Relaxed point defects in Hf4GaN2 (Cmcm)

Each is one defect in a periodic cell, named by the atoms that it adds and removes. Nearby atoms may have rearranged, and its site needn't be the most stable one. Unless it was free, the lattice is the bulk crystal's, which may come from another functional.

Ge in place of one N atom (Ga10GeHf40N19), relaxed in r2SCAN:
70
Lattice="-8.3343 -5.5204 0 16.6686 0 0 0 0 11.3671" pbc="T T T"
Hf 0 -0.026 0.004
N -1.668 -1.474 0.692
N 1.668 -1.474 0.692
N 4.98 -1.479 0.697
N 11.688 -1.479 0.697
Ge 8.334 -1.36 0.716
Hf 6.546 -3.017 1.245
Hf 10.123 -3.017 1.245
Hf -3.332 -2.885 1.218
Hf 0 -2.898 1.207
Hf 3.332 -2.885 1.218
Ga -1.697 -4.296 2.836
Ga 1.697 -4.296 2.836
Ga -4.957 -4.371 2.892
Ga 4.957 -4.371 2.892
Ga 8.334 -4.331 2.864
Hf 1.667 -0.878 2.85
Hf 5.033 -0.886 2.853
Hf 11.635 -0.886 2.853
Hf 15.001 -0.878 2.85
Hf 8.334 -0.778 3.115
Hf -3.348 -2.882 4.475
Hf 0 -2.922 4.463
Hf 3.348 -2.882 4.475
Hf 6.668 -2.928 4.486
Hf 10 -2.928 4.486
N -1.668 -1.48 4.98
N 1.668 -1.48 4.98
N 5.007 -1.471 4.996
N 11.662 -1.471 4.996
N 8.334 -1.505 5.1
Hf -1.683 -5.517 5.728
Hf 1.683 -5.517 5.728
Hf 0 -0.023 5.678
Hf 3.344 -0.007 5.681
Hf 13.325 -0.007 5.681
N 6.672 -4.076 6.394
N 9.997 -4.076 6.394
N -3.339 -4.043 6.373
N 0 -4.032 6.393
N 3.339 -4.043 6.373
Hf 8.334 -2.659 6.936
Hf -1.673 -2.611 6.894
Hf 1.673 -2.611 6.894
Hf 5.022 -2.633 6.905
Hf 11.646 -2.633 6.905
Hf -6.636 -4.715 8.503
Hf 6.636 -4.715 8.503
Hf -3.339 -4.629 8.497
Hf 0 -4.6 8.52
Hf 3.339 -4.629 8.497
Ga 0 -1.202 8.496
Ga 3.376 -1.205 8.501
Ga 6.684 -1.154 8.516
Ga 9.984 -1.154 8.516
Ga 13.293 -1.205 8.501
Hf 8.334 -2.767 10.028
Hf -1.676 -2.574 10.122
Hf 1.676 -2.574 10.122
Hf 5.023 -2.621 10.125
Hf 11.645 -2.621 10.125
N -3.379 -3.99 10.633
N 3.379 -3.99 10.633
N 0 -3.945 10.617
N 6.654 -4.075 10.656
N 10.014 -4.075 10.656
Hf -1.847 -5.413 11.271
Hf 1.847 -5.413 11.271
Hf 3.316 -0.013 11.359
Hf 13.352 -0.013 11.359
